Relaxed structures from a DFT study of gaseous ReO2Cl; name: chlorodioxorhenium

They can include metastable forms and fragments. An ion may have rearranged or come apart. Learned potentials proposed many of the starting structures.

The neutral form of ReO2Cl (1 Cl, 2 O and 1 Re atoms, singlet), relaxed in ωB97X-D3(BJ):
4
pbc="F F F"
Re -0.066 -0.066 -0.024
O 0.233 -1.714 0.038
O -1.602 0.33 -0.563
Cl 1.435 1.45 0.549

The cation of ReO2Cl (1 Cl, 2 O and 1 Re atoms, charge +1, doublet), relaxed in ωB97X-D3(BJ):
4
pbc="F F F"
Re -0.186 -0.083 0.285
O 0.271 -1.635 -0.058
O -1.491 0.344 -0.636
Cl 1.405 1.374 0.409

The anion of ReO2Cl (1 Cl, 2 O and 1 Re atoms, charge -1, doublet), relaxed in ωB97X-D3(BJ):
4
pbc="F F F"
Re -0.119 -0.118 -0.046
O 0.308 -1.773 0.064
O -1.647 0.438 -0.58
Cl 1.459 1.453 0.561
